Crystal record: ScLiSe2 (R3m)

This crystal was built from ScAgSe2 (R3m; itself a constructed crystal) by replacing Ag by Li.

r2SCAN: meta-GGA DFT (our DFT code), gave the structure
HSE06: hybrid DFT (our DFT code), at the r2SCAN geometry
PBEsol: plane-wave DFT (our DFT code), relaxed for itself
LDA+SOC: plane-wave DFT (GPAW), at the r2SCAN geometry

Computing times, on virtual CPUs of a shared AMD EPYC server
Method | k-points | One run
r2SCAN (our DFT code) | 9×9×9 | 42 s on 1 CPU
PBEsol (our DFT code) | 9×9×9 | 38 s on 1 CPU
LDA+SOC (GPAW) | 9×9×9 | not given
MS2 (GPAW) | 9×9×9 | not given
HLE17 (VASP) | 9×9×9 | not given
HISS (our DFT code) | 5×5×5 | 46 s on 1 CPU
HSE06 (our DFT code) | 5×5×5 | 42 s on 1 CPU
One run is the wall time to compute the 4-atom cell from scratch, at fixed geometry with those k-points, plus any analysis of its bands, orbitals and charges, which differs between methods.

Band gap (eV): r2SCAN gives 1.64, HSE06 gives 2.21, PBEsol gives 1.13, LDA+SOC gives 1.00
Formation energy (eV/atom): r2SCAN gives −1.788, PBEsol gives −1.556
Volume per atom (Å³): r2SCAN gives 22.76, PBEsol gives 22.09
Mean static permittivity: r2SCAN gives 14.1, PBEsol gives 16.0
Harmonic-mean electron mass (m_e): r2SCAN gives 0.870, PBEsol gives 0.791, LDA+SOC gives 0.853
Harmonic-mean hole mass (m_e): r2SCAN gives 0.41, PBEsol gives 0.36, LDA+SOC gives 0.34
Long-wavelength refractive index: r2SCAN gives 2.48, PBEsol gives 2.69
Highest TO phonon at Γ (cm⁻¹): r2SCAN gives 420, PBEsol gives 417

In r2SCAN the gap is indirect; the valence edge is mainly Se p; the conduction edge is mainly Sc d. HLE17 in the program VASP disagrees on the harmonic-mean electron mass, giving 1.116 m_e.

At 0 K, r2SCAN finds no imaginary vibration at the zone centre, though PBEsol finds almost no stiffness against one strain.

The crystal is trigonal (R3m). Its primitive cell in extended XYZ format, in Å:
4
Lattice="0 3.3554 1.9373 0 0 3.8745 7.0013 1.1185 -1.9373" pbc="T T T"
Sc 3.092 3.355 1.937
Se 1.433 2.237 3.875
Se 4.523 1.118 1.937
Li 0.016 3.355 1.937